Relaxed structures: amorphous Si8Sb5Te80Se7

A learned potential made each cell by melting and quenching, and DFT then relaxed it at 0 K.

A cell of the glass, with its volume free (Sb4Se7Si8Te78), relaxed in r2SCAN+rVV10:
97
Lattice="15.109 0 0 0 15.109 0 0 0 15.109" pbc="T T T"
Te 11.975 15.101 0.282
Te 9.795 2.876 0.449
Te 8.114 6.497 0.475
Te 4.072 5.653 0.606
Te 7.66 10.483 0.733
Te 4.499 8.312 1
Te 11.704 10.323 1.047
Te 3.317 1.55 1.483
Te 6.235 4.084 1.519
Sb 9.62 12.334 1.606
Te 14.09 11.82 1.767
Te 6.664 14.399 1.849
Te 14.108 2.641 1.854
Si 14.91 5.065 1.972
Te 1.375 14.811 2.081
Te 2.884 12.475 2.248
Te 13.084 6.66 2.666
Te 11.193 4.615 2.864
Te 9.238 6.664 2.973
Te 0.941 8.767 3.368
Se 1.449 4.826 3.545
Te 3.721 9.061 3.521
Te 7.697 1.194 3.718
Te 12.341 13.844 3.68
Te 5.826 12.651 3.905
Te 6.465 5.062 4.144
Te 7.161 8.925 4.077
Te 13.929 2.446 4.649
Te 11.453 1.238 4.74
Si 1.157 6.724 4.842
Te 9.49 10.494 4.807
Te 4.352 3.537 5.16
Si 5.737 1.447 5.33
Te 1.355 12.054 5.557
Te 4.06 14.633 5.552
Te 8.034 12.699 5.681
Te 13.234 9.513 5.758
Te 0.066 14.481 5.775
Te 12.043 12.079 5.948
Se 3.009 6.873 6.142
Te 14.173 6.313 6.267
Te 10.233 4.201 6.5
Te 10.041 6.977 6.481
Te 7.303 7.475 6.481
Te 1.996 1.155 6.79
Te 5.529 10.893 7.004
Te 7.32 1.44 7.28
Te 0.397 10.151 7.322
Sb 1.984 5.049 7.791
Te 10.634 14.544 8.078
Te 13.517 2.258 8.366
Te 3.57 9.727 8.68
Te 10.701 10.296 8.683
Te 5.85 13.135 8.839
Te 0.136 6.826 8.908
Si 9.882 4.366 9.006
Te 3.157 13.84 9.16
Te 5.525 2.218 9.281
Si 12.717 0.066 9.393
Se 7.897 5.468 9.439
Te 14.402 13.29 9.548
Se 11.743 5.396 9.82
Te 9.647 12.637 9.831
Te 0.71 2.362 9.906
Te 3.854 5.388 9.947
Se 9.46 2.398 10.131
Te 7.528 9.115 10.317
Si 7.443 3.438 10.41
Te 12.373 9.24 10.599
Sb 5.267 10.8 10.75
Sb 10.56 7.172 11.294
Se 12.261 0.392 11.61
Te 2.081 6.684 11.562
Te 1.493 10.684 11.637
Te 6.281 14.694 11.583
Te 14.995 4.115 11.933
Te 3.139 12.986 11.853
Si 13.765 13.777 11.938
Te 6.423 7.411 12.253
Te 4.037 8.811 12.573
Te 6.96 3.762 12.853
Te 3.961 3.123 12.954
Se 12.848 11.98 13.035
Te 7.061 12.445 13.017
Te 11.771 3.649 13.747
Te 0.399 14.417 13.694
Te 8.246 1.279 13.828
Te 11.849 6.416 13.751
Te 4.29 0.531 14.092
Te 1.249 2.92 14.128
Te 14.416 8.477 14.119
Te 9.743 13.694 14.146
Te 1.167 10.481 14.434
Te 9.512 8.765 14.622
Te 0.626 5.874 14.771
Si 13.575 13.229 14.836
Te 4.696 12.557 15.075

A cell of the glass, with its volume free (Sb6Se7Si8Te81), relaxed in r2SCAN+rVV10:
102
Lattice="15.4199 0 0 0 15.4199 0 0 0 15.4199" pbc="T T T"
Te 6.048 2.633 0.215
Te 1.556 1.515 0.341
Te 9.651 11.189 0.316
Te 14.025 2.371 0.54
Te 0.79 8.02 0.701
Te 9.601 15.257 0.892
Te 13.631 14.743 1.417
Te 9.47 7.447 1.559
Te 10.832 3.309 1.693
Sb 4.857 7.673 1.651
Te 3.998 4.949 2.03
Te 8.717 4.922 2.433
Te 13.051 9.279 2.627
Sb 5.342 14.644 2.614
Te 7.08 1.832 2.696
Te 1.076 5.577 2.681
Te 2.697 9.245 2.693
Se 6.845 10.936 2.69
Te 2.581 13.26 2.744
Te 13.554 6.009 3.207
Te 13.993 11.761 3.287
Te 1.432 0.585 3.423
Te 13.265 3.174 3.551
Te 4.226 1.504 3.786
Te 10.445 8.83 3.839
Te 10.285 12.442 3.857
Te 11.765 0.24 3.978
Se 6.215 7.355 4.022
Si 6.256 9.553 4.459
Si 7.886 11.979 4.482
Te 0.762 3.288 4.561
Te 3.965 10.247 5.186
Te 0.474 10.668 5.217
Te 6.641 14.063 5.192
Te 11.175 6.199 5.26
Te 9.864 1.686 5.52
Te 7.13 4.307 5.873
Te 13.269 14.552 6.01
Se 7.725 10.287 6.06
Te 1.408 7.089 6.231
Te 11.882 3.438 6.273
Te 3.597 13.273 6.349
Sb 11.42 12.378 6.496
Te 13.574 9.503 6.707
Te 8.755 6.347 6.858
Te 3.349 3.695 7.131
Te 1.052 12.386 7.265
Te 9.168 13.705 7.603
Te 0.685 1.075 7.76
Te 7.253 2.378 7.797
Si 3.135 6.11 7.794
Te 5.299 7.39 7.883
Te 10.944 8.76 7.929
Te 3.186 15.409 8.229
Te 13.992 5.286 8.284
Te 3.771 9.628 8.368
Si 0.34 7.036 8.502
Te 14.827 9.297 9.227
Te 5.012 3.243 9.287
Te 10.057 4.643 9.259
Te 6.128 14.41 9.481
Te 12.482 12.495 9.725
Si 10.453 14.059 9.727
Se 2.053 6.263 9.834
Te 14.779 0.035 9.906
Se 11.019 0.846 9.857
Sb 12.03 6.551 9.896
Te 10.552 10.466 10.112
Te 6.837 11.784 10.061
Te 7.635 8.361 10.641
Te 12.148 3.806 11.149
Te 3.636 9.27 11.145
Te 15.142 2.378 11.549
Te 7.434 5.687 11.492
Si 4.979 11.312 11.74
Se 9.316 13.854 11.713
Si 10.334 0.473 12.021
Te 3.423 13.311 12.025
Te 0.394 11.648 12.125
Te 5.563 15.128 12.085
Te 0.312 8.844 12.346
Te 12.919 8.989 12.363
Te 2.076 1.524 12.81
Te 8.732 2.209 12.864
Te 4.089 3.829 12.943
Te 15.395 5.233 12.853
Te 8.375 9.624 13.036
Se 12.311 0.35 13.26
Te 9.958 6.367 13.502
Sb 11.111 3.768 13.836
Te 5.902 6.059 13.767
Te 5.94 10.612 14.009
Te 11.779 12.145 14.238
Te 3.048 7.495 14.443
Te 0.005 12.658 14.632
Te 11.846 8.111 14.773
Sb 2.277 4.758 14.923
Te 13.777 5.141 15.08
Te 7.941 13.307 15.197
Si 11.746 14.533 15.153
Te 4.321 0.438 15.312
Te 2.76 13.02 15.346

A cell of the glass, with its volume free (Sb4Se7Si8Te78), relaxed in r2SCAN+rVV10:
97
Lattice="15.2594 0 0 0 15.2594 0 0 0 15.2594" pbc="T T T"
Te 13.84 9.51 0.016
Te 2.192 9.524 0.119
Te 0.662 3.04 0.627
Te 6.46 11.029 0.618
Te 8.546 3.944 0.722
Te 4.701 4.552 0.829
Te 12.858 4.88 1.034
Te 4.172 14.98 1.016
Te 10.324 0.007 1.072
Se 14.33 0.411 1.18
Te 10.347 6.099 1.307
Sb 15.042 11.761 1.39
Te 6.017 1.619 2.077
Te 5.171 7.211 2.063
Te 4.557 12.712 2.531
Si 2.309 9.298 2.693
Te 12.66 12.239 2.859
Te 0.846 14.629 2.905
Se 1.394 7.253 3.237
Te 0.593 3.549 3.377
Te 8.014 0.376 3.491
Te 3.339 3.828 3.602
Se 0.779 10.73 3.575
Si 3.464 6.4 3.734
Te 12.568 8.723 3.694
Te 4.532 9.603 3.827
Si 13.946 14.008 4.125
Te 12.278 0.722 4.243
Te 10.014 5.202 4.244
Te 6.935 4.45 4.4
Te 8.282 9.186 4.436
Te 12.765 6.047 4.516
Te 2.958 13.244 4.944
Te 7.432 11.755 5.135
Te 10.364 14.151 5.325
Te 3.992 0.455 5.613
Te 10.741 9.292 5.656
Te 6.628 15.149 5.99
Te 4.137 7.029 6.085
Se 14.385 13.385 6.266
Te 13.46 2.23 6.715
Te 6.268 3.354 6.753
Te 0.257 0.341 6.852
Te 3.574 4.46 7.057
Te 14.479 9.692 7.167
Te 0.605 5.468 7.345
Te 9.521 5.542 7.253
Te 12.302 5.868 7.433
Te 2.006 10.263 7.427
Te 9.643 2.23 7.812
Te 7.339 11.703 7.893
Te 10.85 14.888 7.99
Te 8.491 7.916 8.091
Te 11.549 11.71 8.48
Te 15.135 3.281 8.844
Te 5.1 10.35 8.774
Si 13.751 10.815 9.271
Te 1.189 7.397 9.517
Si 1.846 11.362 9.715
Te 3.736 13.021 9.749
Te 4.522 2.704 9.83
Se 15.119 12.539 9.942
Si 10.686 2.845 10.058
Te 5.007 6.801 10.077
Te 2.09 0.168 10.151
Te 6.644 4.603 10.196
Te 6.214 0.601 10.253
Te 11.572 5.236 10.268
Te 12.487 1.123 10.508
Te 8.695 13.655 10.654
Te 9.229 7.198 10.9
Te 10.542 11.491 11.072
Sb 1.391 5.265 11.336
Te 13.019 9.419 11.287
Te 2.083 9.571 11.494
Se 9.255 2.638 11.813
Te 7.247 9.032 12.123
Sb 10.494 0.396 12.49
Si 1.986 0.488 12.624
Te 3.786 6.194 12.564
Te 5.341 15.162 12.905
Se 15.166 1.427 13.023
Sb 14.665 11.038 12.974
Te 14.952 6.536 13.234
Te 7.781 12.729 13.17
Te 3.745 2.081 13.508
Te 12.902 4.602 13.519
Te 12.881 13.34 13.546
Te 10.486 6.95 13.618
Te 6.815 4.815 14.03
Te 1.747 13.61 13.997
Te 4.6 10.343 14.056
Te 8.917 9.172 14.289
Si 14.766 14.811 14.324
Te 11.855 1.674 14.669
Te 8.085 15.164 14.65
Te 2.072 5.429 15.125

A cell of the glass, with its volume free (Sb6Se7Si8Te82), relaxed in r2SCAN+rVV10:
103
Lattice="15.5212 0 0 0 15.5212 0 0 0 15.5212" pbc="T T T"
Si 12.594 5.134 0.244
Te 15.053 15.049 0.226
Te 12.208 9.696 0.306
Se 13.969 3.307 0.525
Se 10.532 4.14 0.486
Te 0.033 6.995 0.613
Te 8.705 11.035 0.642
Te 5.969 12.771 0.877
Si 11.902 2.381 0.968
Te 2.313 4.004 1.309
Te 3.279 13.46 1.317
Te 12.351 13.848 1.26
Sb 2.885 1.232 1.594
Te 5.967 2.127 1.698
Te 3.371 9.929 2.047
Te 7.235 4.897 2.138
Te 13.026 6.828 2.07
Te 7.219 9.403 2.425
Te 0.539 10.659 2.397
Te 9.04 7.315 2.47
Te 0.163 0.622 2.755
Te 13.012 11.281 2.883
Te 9.004 1.324 3.002
Te 2.906 7.358 3.024
Te 11.756 1.717 3.429
Te 3.398 4.108 3.837
Te 9.716 13.285 3.891
Si 8.419 3.589 4.013
Te 6.961 13.325 4.045
Te 14.838 4.581 4.118
Te 5.438 7.096 4.176
Te 1.25 14.296 4.594
Te 10.593 4.65 4.687
Sb 4.151 11.35 4.699
Te 3.942 15.281 4.687
Te 1.264 2.819 5.116
Te 10.365 10.898 5.055
Te 14.001 12.795 5.223
Te 8.914 6.812 5.363
Te 1.525 10.783 5.71
Te 6.99 3.144 6.073
Te 5.093 9.077 6.097
Te 14.479 8.284 6.165
Te 13.87 1.404 6.295
Te 13.841 5.622 6.512
Sb 1.915 8.116 6.499
Si 7.28 12.748 6.541
Te 12.292 14.662 6.458
Se 8.444 10.836 6.874
Se 8.269 14.693 7.252
Te 4.131 15.474 7.405
Te 5.019 12.363 7.537
Te 8.258 4.977 7.857
Te 3.76 2.73 8.068
Te 5.745 6.29 8.14
Te 10.741 1.85 8.22
Te 15.44 0.664 8.547
Te 14.547 12.604 8.751
Te 13.234 9.258 9.109
Te 1.163 2.992 9.223
Te 1.688 11.787 9.157
Te 2.292 8.721 9.299
Te 6.59 8.6 9.367
Si 8.81 14.142 9.41
Te 6.474 1.844 9.463
Se 10.692 12.895 9.505
Te 12.318 6.666 9.68
Te 9.509 7.48 9.691
Te 12.538 3.203 9.874
Te 3.023 5.982 10.102
Te 9.165 0.988 10.415
Te 6.969 13.202 10.831
Te 3.408 15.199 11.174
Sb 9.738 11.239 11.329
Te 4.099 10.53 11.497
Te 13.967 12.964 11.478
Si 5.359 1.144 11.62
Te 0.731 6.69 11.668
Te 12.406 10.123 11.696
Te 1.542 11.585 11.929
Te 15.042 0.065 11.982
Te 8.634 4.209 12.038
Te 12.678 1.523 12.116
Si 8.67 6.752 12.073
Te 6.169 7.395 12.093
Te 14.773 4.367 12.444
Se 4.633 3.039 12.701
Te 7.175 15.318 12.896
Te 12.608 5.94 13.311
Si 6.591 3.912 13.537
Te 9.958 12.938 13.587
Se 9.822 7.743 13.704
Te 2.091 7.629 13.87
Te 7.503 9.663 14.011
Te 3.566 14.298 13.973
Te 4.907 11.097 14.222
Sb 14.685 8.912 14.305
Sb 12.575 12.166 14.437
Te 1.8 0.943 14.51
Te 5.973 6.009 14.688
Te 11.221 0.439 15.037
Te 7.641 2.078 14.988
Te 0.267 11.358 15.284

A cell of the glass, with its volume free (Sb4Se7Si8Te78), relaxed in r2SCAN+rVV10:
97
Lattice="15.0898 0 0 0 15.0898 0 0 0 15.0898" pbc="T T T"
Te 1.886 11.275 0.02
Te 6.916 10.216 0.251
Te 9.932 12.581 0.265
Te 2.63 5.413 0.398
Te 5.41 13.756 0.374
Te 10.278 0.188 0.638
Te 5.756 2.657 0.614
Te 11.106 3.72 0.674
Sb 14.241 11.872 0.663
Te 2.689 14.206 0.741
Te 14.264 14.737 0.661
Se 6.352 6.373 0.916
Te 13.894 7.875 0.892
Te 3.169 1.99 1.558
Te 14.518 4.086 2.02
Te 4.553 10.529 2.033
Te 10.563 8.912 2.135
Te 3.498 8.076 2.688
Sb 11.467 11.573 2.749
Te 6.809 13.337 2.729
Te 9.962 5.199 2.757
Te 0.815 8.729 2.835
Te 7.952 8.95 2.972
Te 8.31 0.541 3.128
Te 0.165 1.895 3.645
Te 12.52 1.434 3.869
Se 6.3 4.529 3.889
Te 4.001 1.201 4.153
Te 13.659 5.613 4.167
Se 2.593 4.85 4.447
Te 2.428 12.108 4.503
Te 14.793 12.46 4.459
Te 13.432 10.052 4.599
Te 9.687 3.441 4.837
Te 9.704 12.372 4.804
Si 4.464 3.579 4.874
Te 8.743 7.303 5.259
Si 6.666 5.951 5.677
Te 5.834 11.273 5.721
Te 12.473 3.683 5.775
Te 7.07 0.706 5.966
Se 4.956 7.466 5.998
Si 3.079 6.154 6.256
Te 0.202 0.003 6.512
Te 1.129 7.732 6.526
Te 10.004 10.458 6.879
Te 12.473 15 6.927
Te 3.261 10.95 7.013
Si 4.821 3.556 7.213
Te 0.807 2.55 7.428
Te 9.334 1.277 7.475
Te 12.732 6.307 7.451
Te 7.045 4.576 7.756
Te 4.728 1.126 7.889
Te 12.819 11.149 8.064
Si 6.559 11.276 8.135
Se 3.201 4.905 8.179
Te 10.141 6.067 8.241
Te 8.727 12.617 8.299
Se 6.822 9.145 8.832
Te 0.674 11.097 9.029
Te 4.595 12.577 9.202
Te 1.196 7.627 9.289
Te 12.325 13.554 9.344
Te 4.074 8.47 9.427
Te 1.191 13.852 9.382
Te 2.337 1.82 9.672
Te 7.786 0.126 9.783
Te 9.69 9.013 9.79
Te 12.474 9.12 10.283
Te 11.89 2.82 10.587
Te 14.282 4.353 10.598
Te 10.038 4.819 10.825
Te 9.092 11.348 11.328
Te 6.45 2.796 11.478
Te 9.936 0.099 11.634
Te 0.038 1.42 11.702
Te 4.143 10.137 11.672
Te 5.963 13.753 11.766
Te 4.325 0.927 12.151
Sb 1.138 10.989 12.205
Te 1.535 14.108 12.227
Te 5.15 5.181 12.283
Se 0.653 8.384 12.447
Te 7.771 7.469 12.531
Te 12.084 7.232 12.706
Te 13.261 11.268 13.128
Te 14.341 5.167 13.219
Te 9.395 9.598 13.529
Te 3.75 8.029 13.615
Si 13.839 8.782 13.628
Te 12.841 0.729 13.665
Sb 8.219 1.008 13.734
Te 1.582 3.316 13.831
Te 8.909 3.732 14.059
Si 6.169 7.981 14.397
Si 5.005 4.918 14.843

A cell of the glass, with its volume free (Sb6Se7Si8Te82), relaxed in r2SCAN+rVV10:
103
Lattice="15.4226 0 0 0 15.4226 0 0 0 15.4226" pbc="T T T"
Te 10.849 5.159 0.11
Te 14.809 6.969 0.134
Te 15.268 14.375 0.462
Se 2.084 0.363 0.795
Te 4.685 2.142 0.78
Te 13.45 4.643 0.896
Te 4.318 8.275 0.949
Te 7.048 7.285 1.359
Te 10.997 13.836 1.511
Te 5.607 15.011 1.736
Se 13.494 11.002 2.224
Sb 0.805 11.431 2.155
Te 12.076 1.806 2.297
Sb 2.664 5.355 2.363
Te 10.034 11.438 2.419
Te 7.325 11.827 2.501
Te 9.968 6.073 2.61
Te 11.855 8.155 2.73
Te 3.817 11.863 2.681
Te 4.999 3.865 3.004
Te 0.775 3.335 3.113
Te 0.896 8.707 3.089
Te 7.899 15.184 3.379
Te 8.2 2.562 3.719
Te 14.121 0.76 3.847
Te 14.525 5.346 4.111
Te 4.945 9.399 4.206
Si 10.602 2.182 4.356
Se 0.592 12.669 4.49
Si 2.827 13.196 4.541
Te 3.201 0.3 4.558
Te 12.566 13.926 4.622
Te 6.045 6.673 4.82
Te 2.4 9.118 5.327
Te 12.441 7.603 5.515
Te 8.724 7.062 5.613
Te 10.421 15.382 5.634
Se 11.346 3.866 5.663
Te 10.518 11.414 5.765
Te 13.963 9.907 5.882
Te 7.781 11.651 6.012
Te 3.138 5.919 6.118
Te 0.413 5.216 6.605
Te 4.064 12.554 6.66
Te 4.498 3.516 6.757
Si 4.056 15.068 6.85
Sb 9.124 4.573 6.963
Te 6.381 0.591 7.214
Te 0.261 0.998 7.188
Te 13.818 14.347 7.605
Te 7.599 13.683 8.23
Te 7.102 8.927 8.381
Te 11.253 12.199 8.448
Te 10.604 8.45 8.53
Te 4.347 9.233 8.578
Te 2.431 0.299 8.735
Sb 13.412 10.354 8.657
Te 0.239 12.175 8.741
Te 10.92 5.553 8.939
Te 14.707 7.161 8.884
Te 11.142 2.419 9.316
Te 4.114 3.37 9.502
Te 7.444 6.349 9.72
Te 1.223 5.415 9.83
Te 14.883 3.269 10.184
Te 12.561 14.782 10.497
Te 4.886 5.848 10.587
Te 1.435 10.081 10.586
Te 7.88 10.984 10.568
Te 4.658 13 10.608
Te 8.28 15.326 10.61
Si 3.864 10.575 10.663
Te 8.169 3.422 11.104
Te 10.041 9.278 11.206
Te 13.619 8.158 11.424
Te 12.805 12.235 11.443
Si 10.606 2.998 11.695
Se 1.036 13.96 12.05
Te 2.136 2.155 12.306
Se 11.686 4.955 12.277
Te 8.873 13.28 12.298
Te 5.363 9.467 12.422
Si 3.276 13.853 12.549
Te 13.597 0.905 12.631
Sb 14.027 3.902 12.791
Te 0.06 6.596 12.804
Te 4.413 0.698 12.933
Te 6.789 3.759 13.465
Te 10.817 1.272 13.582
Te 3.646 7.684 13.766
Si 0.931 12.926 14.093
Te 15.419 10.567 14.176
Te 8.103 7.673 14.282
Te 9.453 10.13 14.446
Se 3.169 12.513 14.412
Te 11.911 12.862 14.382
Te 6.971 14.231 14.504
Te 8.112 1.723 14.79
Te 11.932 8.769 14.838
Sb 0.906 2.314 14.965
Te 2.79 4.45 15.062
Te 6.522 11.445 15.237
Si 13.22 10.909 15.399
